Relaxed point defects in Y5ScN6 (C2/m)

Each is one defect in a periodic cell, named by the atoms that it adds and removes. Nearby atoms may have rearranged, and its site needn't be the most stable one. Unless it was free, the lattice is the bulk crystal's, which may come from another functional.

Hf in place of one Y atom (HfN30Sc5Y24, charge +1), loosely relaxed in r2SCAN:
60
Lattice="-7.896 0 5.5821 6.912 5.1297 5.5807 -6.912 5.1297 -5.5807" pbc="T T T"
Sc -4.889 5.057 -2.731
N -3.994 3.476 -1.455
N -6.855 5.135 -1.437
N -3.971 6.772 -1.441
Y -2.946 1.697 -0.006
Y -5.92 3.435 0.012
Y -8.883 5.126 -0.002
Y -2.938 5.124 0.016
Y -5.915 6.813 -0.004
Y -2.953 8.571 -0.007
N 0.915 1.851 1.273
N -1.864 3.46 1.339
N 0.895 5.062 1.347
N -4.904 1.689 1.418
N -7.879 3.455 1.412
N -10.916 5.136 1.435
N -4.98 5.114 1.431
N -7.862 6.778 1.434
N -1.947 6.793 1.408
N -4.909 8.589 1.41
N 1.024 8.599 1.416
Y -6.918 1.714 2.798
Y -0.972 1.718 2.771
Y -9.847 3.405 2.798
Y -3.945 3.417 2.784
Y 1.955 3.4 2.768
Sc -6.921 5.125 2.796
Sc -0.979 5.134 2.774
Y -9.871 6.827 2.781
Y -3.943 6.846 2.789
Y 1.989 6.827 2.781
Y -6.916 8.549 2.787
Y -0.975 8.556 2.783
Sc -3.949 10.257 2.789
N 3.018 5.137 4.138
N -0.022 6.769 4.129
N -5.877 0.013 4.168
N -2.991 1.689 4.15
N -6.034 3.462 4.233
N -0.011 3.451 4.16
N -8.793 5.058 4.229
N -2.917 5.112 4.15
N -5.943 6.789 4.167
N -8.912 8.599 4.156
N -2.979 8.596 4.161
N -8.815 1.846 4.293
Y -7.897 0.011 5.58
Y -4.951 1.696 5.575
Hf -7.891 3.431 5.576
Y -1.97 3.427 5.56
Y -4.955 5.118 5.561
Y 0.991 5.124 5.58
Y -7.897 6.817 5.574
Y -1.968 6.812 5.566
Y -4.939 8.572 5.569
N -3.898 3.471 7.026
N -1.039 5.137 7.012
N 4.888 5.139 6.986
N -3.911 6.772 7.004
Sc -3.008 5.063 8.302

Hf in place of one Y atom (HfN30Sc5Y24, charge +1), relaxed in HSE06:
60
Lattice="-7.896 0 5.5821 6.912 5.1297 5.5807 -6.912 5.1297 -5.5807" pbc="T T T"
Sc -4.883 5.051 -2.726
N -3.991 3.47 -1.451
N -6.852 5.128 -1.437
N -3.973 6.773 -1.442
Y -2.939 1.692 -0.006
Y -5.922 3.427 0.014
Y -8.883 5.127 -0.004
Y -2.936 5.125 0.009
Y -5.916 6.814 -0.004
Y -2.956 8.569 -0.008
N 0.92 1.85 1.278
N -1.864 3.462 1.342
N 0.896 5.059 1.345
N -4.901 1.691 1.418
N -7.877 3.46 1.414
N -10.913 5.138 1.438
N -4.976 5.109 1.427
N -7.869 6.78 1.434
N -1.948 6.791 1.406
N -4.911 8.595 1.41
N 1.021 8.605 1.42
Y -6.919 1.712 2.796
Y -0.97 1.715 2.773
Y -9.846 3.401 2.799
Y -3.944 3.415 2.783
Y 1.954 3.402 2.771
Sc -6.917 5.131 2.797
Sc -0.975 5.136 2.774
Y -9.878 6.831 2.783
Y -3.946 6.846 2.784
Y 1.983 6.827 2.786
Y -6.916 8.547 2.785
Y -0.979 8.549 2.783
N -2.92 5.111 4.145
N 3.021 5.138 4.137
N -0.026 6.773 4.134
N -5.873 0.008 4.168
N -2.992 1.692 4.15
N -6.031 3.465 4.231
N -0.013 3.453 4.159
N -8.79 5.058 4.226
N -5.942 6.797 4.167
N -8.912 8.602 4.153
N -2.984 8.598 4.16
N -8.813 1.847 4.29
Y -7.896 0.017 5.576
Y -4.951 1.692 5.576
Hf -7.892 3.424 5.575
Y -1.97 3.429 5.556
Y -4.956 5.128 5.561
Y 0.991 5.127 5.576
Y -7.895 6.815 5.574
Y -1.976 6.813 5.573
Y -4.938 8.569 5.579
N -3.901 3.473 7.022
N -1.04 5.133 7.01
N 4.894 5.135 6.986
N -3.917 6.772 7.013
Sc -3.007 5.061 8.3
Sc 2.967 5.13 8.366

Hf in place of one Y atom (HfN30Sc5Y24, atomic moments summing to 0.6 μB), relaxed in HSE06:
60
Lattice="-7.896 0 5.5821 6.912 5.1297 5.5807 -6.912 5.1297 -5.5807" pbc="T T T"
Sc -4.887 5.06 -2.747
N -3.979 3.459 -1.447
N -12.776 5.133 -1.424
N -6.855 5.131 -1.431
N -3.965 6.768 -1.439
Y -2.94 1.692 -0.01
Y -5.919 3.425 0.006
Y -8.882 5.122 -0.008
Y -2.939 5.123 0.003
Y -5.915 6.815 -0.006
Y -2.956 8.569 -0.011
N 0.936 1.825 1.291
N -1.855 3.462 1.344
N 0.909 5.046 1.335
N -4.902 1.686 1.426
N -7.869 3.452 1.408
N -10.919 5.135 1.441
N -4.977 5.107 1.429
N -7.863 6.769 1.433
N -1.945 6.788 1.416
N -4.899 8.586 1.405
N 1.019 8.603 1.424
Y -6.914 1.709 2.795
Y -0.971 1.709 2.769
Y -9.845 3.403 2.796
Y -3.943 3.412 2.781
Y 1.954 3.404 2.772
Sc -6.91 5.129 2.787
Sc -0.984 5.135 2.771
Y -9.874 6.831 2.785
Y -3.944 6.842 2.784
Y 1.985 6.83 2.783
Y -6.913 8.542 2.786
Y -0.976 8.547 2.782
N -2.987 1.686 4.15
N -2.908 5.104 4.138
N 3.017 5.137 4.147
N -0.013 6.771 4.133
N -0.013 3.448 4.166
N -6.033 3.457 4.233
N -8.789 5.045 4.234
N -5.944 6.797 4.172
N -8.903 8.59 4.15
N -2.986 8.59 4.169
N -8.819 1.84 4.292
Y -7.893 0.019 5.576
Y -4.947 1.69 5.576
Hf -7.891 3.428 5.569
Y -1.967 3.425 5.557
Y -4.952 5.123 5.562
Y 0.994 5.119 5.573
Y -7.893 6.812 5.574
Y -1.971 6.814 5.573
Y -4.932 8.564 5.576
N -3.902 3.466 7.022
N -1.048 5.132 7.018
N 4.907 5.129 6.977
N -3.912 6.768 7.001
Sc -2.997 5.055 8.296
Sc 2.964 5.13 8.367

Nb in place of one Y atom (N30NbSc5Y24, charge +2), loosely relaxed in r2SCAN:
60
Lattice="-7.896 0 5.5821 6.912 5.1297 5.5807 -6.912 5.1297 -5.5807" pbc="T T T"
Sc -4.865 5.009 -2.707
N -3.992 3.463 -1.445
N -6.849 5.134 -1.438
N -3.974 6.779 -1.434
Y -2.944 1.694 0.006
Y -5.927 3.421 0.017
Y -8.873 5.123 -0.024
Y -2.912 5.112 0.008
Y -5.908 6.805 -0.019
Y -2.956 8.565 -0.01
N 0.881 1.934 1.211
N 0.878 5.052 1.34
N -2.012 0.019 1.398
N -4.915 1.705 1.425
N -7.881 3.466 1.429
N -1.939 3.459 1.401
N -10.92 5.146 1.446
N -1.939 6.778 1.406
N -4.901 8.618 1.43
N 1.025 8.639 1.43
N -5.005 5.114 1.456
N -7.858 6.769 1.456
Sc -0.965 5.128 2.743
Sc -6.933 5.162 2.742
Y -6.903 1.691 2.768
Y -0.976 1.718 2.767
Y -9.842 3.411 2.788
Y -3.905 3.414 2.754
Y 1.955 3.408 2.773
Y -9.876 6.818 2.785
Y -3.945 6.836 2.781
Y 1.994 6.819 2.78
Y -6.921 8.547 2.78
Y -0.977 8.545 2.778
Sc -3.951 10.222 2.775
N 3.01 5.142 4.139
N -0.028 6.777 4.135
N -5.876 0.018 4.174
N -2.99 1.718 4.175
N -0.009 3.45 4.159
N -8.798 5.061 4.235
N -2.95 5.108 4.173
N -5.943 6.798 4.177
N -8.921 8.634 4.15
N -2.986 8.615 4.159
N -6.12 3.447 4.315
N -8.774 1.938 4.352
Nb -7.787 3.359 5.5
Y -1.961 3.423 5.549
Y -4.921 1.661 5.568
Y -4.934 5.142 5.557
Y 0.991 5.122 5.564
Y -7.887 6.791 5.567
Y -1.972 6.804 5.553
Y -4.938 8.558 5.575
Y -7.892 10.253 5.572
N -3.906 3.468 7.029
N -1.053 5.148 7.032
N -3.922 6.774 7.012
Sc -3.019 5.015 8.276

Nb in place of one Y atom (N30NbSc5Y24, charge +2), relaxed in HSE06:
60
Lattice="-7.896 0 5.5821 6.912 5.1297 5.5807 -6.912 5.1297 -5.5807" pbc="T T T"
Sc -4.866 5.007 -2.702
N -3.987 3.463 -1.448
N -6.851 5.137 -1.439
N -3.976 6.776 -1.437
Y -2.939 1.7 0.011
Y -5.922 3.423 0.018
Y -8.875 5.118 -0.024
Y -2.905 5.108 0.009
Y -5.909 6.808 -0.023
Y -2.952 8.565 -0.011
N 0.871 1.947 1.2
N 0.878 5.047 1.337
N -2.01 0.016 1.398
N -4.914 1.702 1.427
N -7.878 3.466 1.429
N -1.937 3.464 1.401
N -10.924 5.144 1.448
N -1.94 6.78 1.406
N -4.899 8.615 1.428
N 1.024 8.636 1.43
N -5.006 5.117 1.453
N -7.861 6.767 1.453
Sc -0.967 5.124 2.741
Sc -6.932 5.163 2.743
Y -6.901 1.692 2.77
Y -0.985 1.723 2.762
Y -9.835 3.41 2.794
Y -3.902 3.418 2.753
Y 1.954 3.409 2.765
Y -9.883 6.822 2.783
Y -3.946 6.835 2.78
Y 1.992 6.821 2.786
Y -6.918 8.543 2.781
Y -0.973 8.542 2.779
Sc -3.951 10.223 2.775
N 3.015 5.141 4.135
N -0.026 6.775 4.141
N -8.916 8.632 4.15
N -5.878 0.017 4.174
N -2.993 1.714 4.175
N -0.009 3.45 4.156
N -8.793 5.057 4.233
N -2.952 5.114 4.175
N -5.941 6.798 4.177
N -2.986 8.609 4.159
N -6.137 3.451 4.324
N -8.762 1.949 4.361
Nb -7.789 3.358 5.498
Y -1.968 3.425 5.544
Y -4.925 1.667 5.57
Y -4.939 5.14 5.561
Y 0.996 5.118 5.561
Y -7.887 6.782 5.566
Y -1.971 6.806 5.56
Y -4.941 8.559 5.574
Y -7.891 10.255 5.573
N -3.906 3.47 7.029
N -1.049 5.147 7.032
N -3.923 6.771 7.015
Sc -3.018 5.012 8.272

Nb in place of one Y atom (N30NbSc5Y24, charge +1, atomic moments summing to 0.6 μB), loosely relaxed in HSE06:
60
Lattice="-7.896 0 5.5821 6.912 5.1297 5.5807 -6.912 5.1297 -5.5807" pbc="T T T"
Sc -4.855 5.022 -2.721
N -3.975 3.456 -1.45
N -6.865 5.134 -1.422
N -3.971 6.763 -1.435
Y -2.935 1.704 0.004
Y -5.919 3.422 0.013
Y -8.87 5.12 -0.026
Y -2.909 5.109 0.012
Y -5.904 6.813 -0.025
Y -2.95 8.571 -0.017
N 0.894 1.911 1.211
N 0.886 5.021 1.319
N -4.916 1.692 1.439
N -7.872 3.449 1.412
N -1.948 3.467 1.418
N -5.005 5.106 1.447
N -1.94 6.774 1.414
N -4.894 8.597 1.415
N 1.02 8.613 1.427
N -10.94 5.139 1.459
N -7.864 6.759 1.456
Sc -0.981 5.123 2.74
Sc -6.915 5.169 2.743
Y -6.904 1.686 2.765
Y -0.974 1.719 2.756
Y -9.826 3.409 2.795
Y -3.901 3.416 2.756
Y 1.947 3.408 2.759
Y -9.876 6.832 2.786
Y -3.944 6.843 2.783
Y 1.994 6.83 2.787
Y -6.911 8.543 2.785
Y -0.969 8.545 2.776
Sc -3.952 10.244 2.782
N 3.014 5.138 4.147
N -0.015 6.769 4.136
N -5.869 0.011 4.161
N -2.993 1.694 4.161
N -0.012 3.446 4.157
N -8.778 5.019 4.247
N -2.945 5.102 4.171
N -5.947 6.793 4.171
N -8.908 8.604 4.151
N -2.989 8.594 4.171
N -6.141 3.45 4.326
N -8.775 1.928 4.357
Nb -7.78 3.392 5.478
Y -1.963 3.423 5.548
Y -7.887 0.014 5.574
Y -4.92 1.666 5.581
Y -4.928 5.143 5.563
Y 1.002 5.116 5.557
Y -7.886 6.793 5.572
Y -1.965 6.814 5.562
Y -4.932 8.561 5.576
N -3.905 3.458 7.021
N -1.058 5.137 7.035
N 4.917 5.14 6.967
N -3.92 6.757 7.007
Sc -3.01 5.021 8.272

Zr in place of one Y atom (N30Sc5Y24Zr, charge +1), loosely relaxed in r2SCAN:
60
Lattice="-7.896 0 5.5821 6.912 5.1297 5.5807 -6.912 5.1297 -5.5807" pbc="T T T"
Sc -10.841 5.119 -2.776
Sc -4.948 5.124 -2.799
N -6.914 5.213 -1.494
N -3.989 3.475 -1.417
N -3.958 6.803 -1.403
Y -0.006 0.004 0.007
Y -2.951 1.698 0.007
Y -5.919 3.436 0.009
Y -0.004 3.438 -0.002
Y -8.877 5.134 -0.008
Y -2.975 5.132 -0.012
Y -5.925 6.823 -0.006
Y -2.965 8.563 -0.009
N -4.93 1.682 1.383
N -7.877 3.473 1.402
N -10.918 5.15 1.408
N -4.98 5.125 1.403
N 0.943 5.123 1.418
N -7.864 6.797 1.417
N -1.95 6.787 1.408
N -4.904 8.602 1.404
N 1.011 8.602 1.421
N -1.977 0.077 1.477
N 0.927 1.678 1.481
N -1.9 3.368 1.483
Y -6.906 1.712 2.789
Zr -0.984 1.714 2.79
Y -9.877 3.416 2.786
Y -3.944 3.421 2.787
Y 1.974 3.425 2.795
Sc -6.915 5.142 2.791
Sc -0.984 5.134 2.791
Y -9.871 6.849 2.786
Y -3.941 6.84 2.788
Y 1.974 6.839 2.788
Y -0.988 8.547 2.788
Y -6.911 8.552 2.79
N -8.92 1.663 4.148
N -2.903 1.671 4.09
N -0.078 3.361 4.084
N -2.903 5.126 4.144
N -5.95 6.794 4.15
N -2.995 8.609 4.144
N -5.863 0.017 4.166
N -5.937 3.429 4.17
N -8.844 5.12 4.165
N 3.007 5.125 4.174
N -0.023 6.793 4.158
N -8.909 8.606 4.171
Y -4.933 1.698 5.581
Y -1.972 3.437 5.579
Y -4.934 5.129 5.574
Y 0.998 5.134 5.59
Y -7.895 6.816 5.577
Y -1.971 6.821 5.582
Y -4.932 8.57 5.583
N -3.939 3.434 6.977
N -1.033 5.119 6.982
N -3.922 6.792 6.993
Sc -2.951 5.141 8.378

Zr in place of one Y atom (N30Sc5Y24Zr, charge +1), relaxed in HSE06:
60
Lattice="-7.896 0 5.5821 6.912 5.1297 5.5807 -6.912 5.1297 -5.5807" pbc="T T T"
Sc -4.887 5.056 -2.731
N -3.992 3.473 -1.451
N -6.854 5.131 -1.436
N -3.973 6.774 -1.44
Y -2.945 1.691 -0.004
Y -5.922 3.431 0.012
Y -8.884 5.126 -0.004
Y -2.939 5.127 0.01
Y -5.917 6.815 -0.004
Y -2.956 8.57 -0.008
N 0.927 1.836 1.288
N -1.877 3.46 1.348
N -4.903 1.69 1.415
N -7.877 3.458 1.412
N -10.913 5.138 1.434
N -4.978 5.112 1.424
N 0.903 5.068 1.353
N -7.866 6.78 1.432
N -1.948 6.794 1.406
N -4.91 8.594 1.41
N 1.02 8.603 1.417
Y -6.916 1.71 2.792
Y -0.974 1.714 2.776
Y -9.85 3.404 2.794
Y -3.945 3.415 2.784
Y 1.958 3.403 2.775
Sc -6.915 5.133 2.791
Sc -0.978 5.139 2.779
Y -9.876 6.832 2.782
Y -3.945 6.846 2.785
Y 1.983 6.829 2.784
Y -6.916 8.548 2.786
Y -0.978 8.552 2.785
Sc -3.946 10.256 2.787
N -2.918 5.114 4.15
N 3.019 5.139 4.139
N -0.027 6.773 4.135
N -5.874 0.009 4.169
N -2.991 1.691 4.153
N -6.019 3.461 4.224
N -0.014 3.451 4.161
N -8.797 5.067 4.22
N -5.942 6.795 4.167
N -8.91 8.599 4.158
N -2.983 8.596 4.161
N -8.823 1.831 4.278
Y -7.896 0.012 5.576
Y -4.947 1.69 5.574
Zr -7.891 3.423 5.575
Y -1.97 3.429 5.557
Y -4.952 5.127 5.562
Y 0.991 5.125 5.576
Y -7.894 6.816 5.575
Y -1.973 6.813 5.573
Y -4.938 8.57 5.576
N -3.9 3.474 7.023
N -1.038 5.134 7.008
N 4.893 5.135 6.984
N -3.916 6.773 7.01
Sc -3.004 5.064 8.304

Zr in place of one Y atom (N30Sc5Y24Zr, atomic moments summing to 0.6 μB), relaxed in HSE06:
60
Lattice="-7.896 0 5.5821 6.912 5.1297 5.5807 -6.912 5.1297 -5.5807" pbc="T T T"
Sc -4.891 5.063 -2.742
N -3.986 3.469 -1.451
N -6.857 5.136 -1.433
N -3.97 6.774 -1.437
Y -2.947 1.693 -0.006
Y -5.922 3.431 0.009
Y -8.882 5.124 -0.005
Y -2.943 5.129 0.005
Y -5.919 6.818 -0.004
Y -2.957 8.571 -0.009
N 0.935 1.821 1.297
N -1.872 3.463 1.35
N 0.91 5.061 1.348
N -4.908 1.69 1.42
N -7.873 3.454 1.408
N -10.918 5.138 1.435
N -4.977 5.114 1.426
N -7.868 6.778 1.43
N -1.95 6.794 1.415
N -4.902 8.591 1.405
N 1.015 8.603 1.421
Y -6.913 1.71 2.795
Y -0.977 1.712 2.774
Y -9.849 3.408 2.795
Y -3.945 3.414 2.784
Y 1.957 3.408 2.777
Sc -6.912 5.134 2.791
Sc -0.98 5.14 2.78
Y -9.875 6.836 2.787
Y -3.947 6.845 2.788
Y 1.982 6.833 2.783
Y -6.914 8.547 2.786
Y -0.978 8.55 2.783
N -2.913 5.111 4.143
N 3.016 5.14 4.147
N -0.02 6.774 4.133
N -5.871 0.005 4.159
N -2.989 1.687 4.151
N -6.024 3.463 4.224
N -0.018 3.454 4.163
N -8.799 5.064 4.218
N -5.95 6.798 4.168
N -8.906 8.595 4.152
N -2.989 8.597 4.165
N -8.835 1.821 4.275
Y -7.894 0.017 5.576
Y -4.945 1.692 5.577
Zr -7.892 3.426 5.575
Y -1.969 3.43 5.561
Y -4.946 5.129 5.566
Y 0.99 5.123 5.575
Y -7.896 6.816 5.578
Y -1.974 6.818 5.575
Y -4.935 8.568 5.577
N -3.907 3.471 7.02
N -1.045 5.137 7.013
N 4.9 5.133 6.982
N -3.915 6.775 7.001
Sc -2.997 5.065 8.31
Sc 2.965 5.129 8.368

Mo in place of one Y atom (MoN30Sc5Y24, charge +3), loosely relaxed in r2SCAN:
60
Lattice="-7.896 0 5.5821 6.912 5.1297 5.5807 -6.912 5.1297 -5.5807" pbc="T T T"
Sc -4.968 5.132 -2.81
N -3.971 3.405 -1.412
N -6.869 5.126 -1.432
N -3.94 6.78 -1.399
Y -0.009 0.036 0.022
Y -2.992 1.672 -0.019
Y -5.959 3.422 -0.031
Mo -0.288 3.627 -0.018
Y -8.925 5.128 -0.005
Y -3.078 5.168 -0.001
Y -5.965 6.84 -0.012
Y -0.021 6.889 0.008
Y -2.987 8.583 -0.032
N -1.719 3.495 1.21
N 0.832 4.906 1.208
N -2.003 0.023 1.391
N -4.874 1.682 1.417
N -4.988 5.108 1.416
N -1.948 6.766 1.433
N -4.903 8.611 1.421
N 1.004 8.556 1.404
N 1.062 1.582 1.511
N -7.866 3.467 1.453
N -10.872 5.112 1.454
N -7.848 6.744 1.48
Y 1.884 3.376 2.748
Sc -6.859 5.12 2.691
Y -6.928 1.745 2.807
Y -0.982 1.664 2.794
Y -9.912 3.408 2.763
Y -4.011 3.4 2.809
Sc -1.038 5.213 2.815
Y -9.923 6.857 2.753
Y -3.971 6.874 2.786
Y 1.977 6.862 2.794
Y -1.023 8.549 2.785
Y -6.956 8.56 2.784
N -5.899 3.474 4.133
N -2.869 5.108 4.106
N 3.05 5.145 4.115
N -0.028 6.761 4.116
N -5.875 0.024 4.174
N -2.966 1.7 4.162
N -0.011 3.443 4.165
N -5.946 6.794 4.192
N -8.901 8.571 4.178
N -2.988 8.578 4.177
N -8.802 4.945 4.383
N -8.672 2.062 4.484
Y -2.002 3.427 5.518
Y -5.033 5.102 5.514
Y -4.962 8.568 5.547
Y -5.01 1.706 5.568
Y 0.951 5.121 5.583
Y -2.011 6.811 5.585
N -3.914 3.458 7.024
N -1.042 5.145 7.019
N -3.904 6.754 7.048
Sc -3.09 5.01 8.23
Sc 2.918 5.126 8.345

Mo in place of one Y atom (MoN30Sc5Y24, charge +1), loosely relaxed in r2SCAN:
60
Lattice="-7.896 0 5.5821 6.912 5.1297 5.5807 -6.912 5.1297 -5.5807" pbc="T T T"
Sc -4.934 5.155 -2.779
N -3.991 3.416 -1.431
N -6.894 5.104 -1.407
N -4.012 6.791 -1.45
Y 0.008 0.04 0.019
Y -2.967 1.698 0.004
Y -5.93 3.451 -0.004
Mo -0.219 3.584 0.011
Y -8.893 5.135 -0.01
Y -2.958 5.131 0.005
Y -5.923 6.81 0.01
Y -0.014 6.857 -0.003
Y -2.975 8.564 -0.013
N 0.774 4.89 1.194
N -1.888 3.47 1.321
N -4.9 1.672 1.417
N -7.889 3.431 1.446
N -5.019 5.136 1.412
N -7.901 6.81 1.408
N -1.97 6.805 1.396
N 0.989 8.54 1.392
N -4.938 8.6 1.409
N 1.03 1.593 1.506
N -10.894 5.116 1.462
Sc -3.939 0.013 2.787
Y -0.954 1.708 2.762
Y -6.896 1.754 2.809
Y -9.877 3.426 2.781
Y -3.932 3.417 2.765
Y 1.925 3.361 2.771
Sc -6.864 5.089 2.8
Sc -1.018 5.145 2.83
Y -9.862 6.79 2.785
Y -3.95 6.854 2.781
Y 2.001 6.874 2.804
Y -6.936 8.552 2.779
Y -0.997 8.55 2.791
N -5.912 3.504 4.099
N -0.043 3.485 4.123
N -2.907 5.118 4.114
N 3.025 5.14 4.114
N -0.038 6.748 4.104
N -8.933 8.599 4.149
N -5.908 0.024 4.188
N -2.999 1.669 4.163
N -5.955 6.79 4.17
N -3.006 8.59 4.154
N -8.833 5.05 4.264
N -8.706 2.055 4.483
Y -4.983 5.096 5.512
Y -4.993 1.724 5.563
Y -1.974 3.397 5.555
Y 0.974 5.12 5.582
Y -1.986 6.809 5.594
Y -4.949 8.569 5.57
N -3.942 3.471 7.008
N -1.065 5.144 7.026
N 4.886 5.137 6.983
N -3.921 6.769 7.033
Sc -3.066 4.981 8.245

Mo in place of one Y atom (MoN30Sc5Y24, charge +2, atomic moments summing to 0.8 μB), loosely relaxed in r2SCAN:
60
Lattice="-7.896 0 5.5821 6.912 5.1297 5.5807 -6.912 5.1297 -5.5807" pbc="T T T"
Sc -4.955 5.148 -2.798
N -3.99 3.415 -1.425
N -6.886 5.122 -1.423
N -3.986 6.79 -1.423
Y -0.004 0.039 0.022
Y -2.985 1.687 -0.01
Y -5.951 3.438 -0.021
Mo -0.264 3.611 -0.004
Y -8.908 5.132 -0.007
Y -3.027 5.161 -0.002
Y -5.956 6.829 -0.001
Y -0.025 6.869 -0.004
Y -2.982 8.577 -0.018
N 0.797 4.904 1.206
N -1.815 3.496 1.266
N -2.014 0.025 1.394
N -4.891 1.682 1.413
N -5.012 5.129 1.41
N -7.883 6.784 1.444
N -1.968 6.793 1.414
N -4.928 8.61 1.418
N 0.987 8.551 1.395
N 1.041 1.586 1.512
N -7.882 3.451 1.453
N -10.887 5.116 1.457
Sc -6.856 5.108 2.743
Y -0.975 1.687 2.778
Y -6.915 1.751 2.807
Y -9.896 3.425 2.78
Y -3.967 3.411 2.785
Y 1.901 3.37 2.755
Sc -1.034 5.17 2.823
Y -9.899 6.824 2.776
Y -3.96 6.866 2.782
Y 1.984 6.867 2.796
Y -1.014 8.549 2.788
Y -6.953 8.56 2.786
N -5.9 3.496 4.099
N -0.033 3.475 4.14
N -2.892 5.116 4.115
N 3.034 5.143 4.116
N -0.04 6.758 4.108
N -5.891 0.029 4.178
N -2.987 1.686 4.165
N -5.955 6.789 4.18
N -8.921 8.588 4.163
N -3.008 8.591 4.163
N -8.826 5.003 4.324
N -8.684 2.064 4.486
Y -1.988 3.41 5.538
Y -5.015 5.099 5.515
Y -5.003 1.716 5.565
Y 0.96 5.126 5.579
Y -2.001 6.813 5.589
Y -4.962 8.57 5.561
N -3.93 3.465 7.022
N -1.06 5.146 7.023
N -3.915 6.764 7.039
Sc -3.081 5.001 8.236
Sc 2.939 5.136 8.359

Mo in place of one Y atom (MoN30Sc5Y24, charge +3), loosely relaxed in HSE06:
60
Lattice="-7.896 0 5.5821 6.912 5.1297 5.5807 -6.912 5.1297 -5.5807" pbc="T T T"
Sc -4.961 5.134 -2.807
N -3.972 3.408 -1.412
N -6.871 5.123 -1.428
N -3.942 6.776 -1.402
Y 0 0.032 0.03
Y -2.996 1.67 -0.019
Y -5.955 3.426 -0.023
Mo -0.308 3.632 -0.014
Y -8.921 5.126 -0.001
Y -3.082 5.179 0.004
Y -5.961 6.841 -0.01
Y -0.021 6.891 0.01
Y -2.984 8.585 -0.033
N -1.725 3.5 1.202
N 0.828 4.902 1.202
N -2.002 0.027 1.39
N -4.874 1.683 1.418
N -4.989 5.109 1.415
N -1.949 6.769 1.433
N 1.002 8.547 1.402
N -4.909 8.609 1.417
N 1.066 1.573 1.516
N -7.869 3.463 1.456
N -10.872 5.111 1.459
N -7.85 6.741 1.478
Y 1.881 3.372 2.739
Sc -6.847 5.123 2.692
Y -9.929 6.867 2.745
Y -6.925 1.749 2.809
Y -0.972 1.653 2.799
Y -9.911 3.409 2.763
Y -4.016 3.401 2.816
Sc -1.029 5.217 2.821
Y -3.964 6.876 2.788
Y 1.989 6.871 2.804
Y -1.015 8.549 2.788
Y -6.958 8.56 2.783
N -5.893 3.477 4.122
N -2.868 5.104 4.103
N 3.049 5.147 4.115
N -0.027 6.759 4.115
N -5.882 0.023 4.177
N -2.965 1.697 4.158
N -0.01 3.445 4.158
N -5.951 6.789 4.186
N -8.907 8.57 4.17
N -2.992 8.579 4.174
N -8.812 4.938 4.397
N -8.665 2.069 4.493
Y -1.999 3.429 5.513
Y -5.039 5.103 5.506
Y -4.96 8.571 5.549
Y -5.009 1.701 5.564
Y 0.955 5.122 5.585
Y -2.011 6.808 5.585
N -3.92 3.454 7.018
N -1.051 5.146 7.021
N -3.905 6.754 7.05
Sc -3.095 5 8.217
Sc 2.925 5.133 8.347

Mo in place of one Y atom (MoN30Sc5Y24, charge +2, atomic moments summing to 0.8 μB), relaxed in HSE06:
60
Lattice="-7.896 0 5.5821 6.912 5.1297 5.5807 -6.912 5.1297 -5.5807" pbc="T T T"
Sc -4.951 5.147 -2.791
N -3.985 3.412 -1.415
N -6.886 5.119 -1.415
N -3.981 6.789 -1.421
Y 0.001 0.034 0.03
Y -2.983 1.692 0.001
Y -5.948 3.441 -0.014
Mo -0.271 3.612 -0.005
Y -8.909 5.133 -0.009
Y -3.016 5.157 0.003
Y -5.948 6.824 0.002
Y -0.025 6.867 -0.003
Y -2.983 8.581 -0.024
N 0.799 4.897 1.195
N -1.818 3.494 1.271
N -2.015 0.022 1.393
N -4.89 1.683 1.416
N -7.884 3.452 1.447
N -5.008 5.126 1.41
N -7.885 6.789 1.438
N -1.967 6.798 1.413
N 0.992 8.546 1.4
N -4.926 8.61 1.412
N 1.046 1.578 1.515
N -10.886 5.116 1.456
Y 1.897 3.366 2.749
Sc -6.862 5.108 2.749
Y -0.97 1.686 2.775
Y -6.917 1.758 2.809
Y -9.895 3.425 2.78
Y -3.973 3.413 2.787
Sc -1.031 5.169 2.818
Y -9.906 6.832 2.765
Y -3.961 6.87 2.78
Y 1.994 6.878 2.809
Y -1.01 8.545 2.789
Y -6.951 8.563 2.782
N -5.902 3.501 4.096
N -0.03 3.471 4.144
N -2.894 5.115 4.113
N 3.037 5.148 4.116
N -0.034 6.76 4.112
N -5.895 0.029 4.181
N -2.99 1.688 4.163
N -5.956 6.794 4.178
N -8.922 8.585 4.158
N -3.008 8.59 4.165
N -8.83 5.004 4.325
N -8.682 2.072 4.5
Y -1.992 3.413 5.529
Y -5.024 5.101 5.506
Y -5.011 1.715 5.565
Y 0.962 5.125 5.579
Y -2.002 6.81 5.59
Y -4.961 8.571 5.561
N -3.935 3.463 7.011
N -1.064 5.146 7.021
N -3.919 6.759 7.038
Sc -3.092 4.991 8.224
Sc 2.94 5.136 8.358
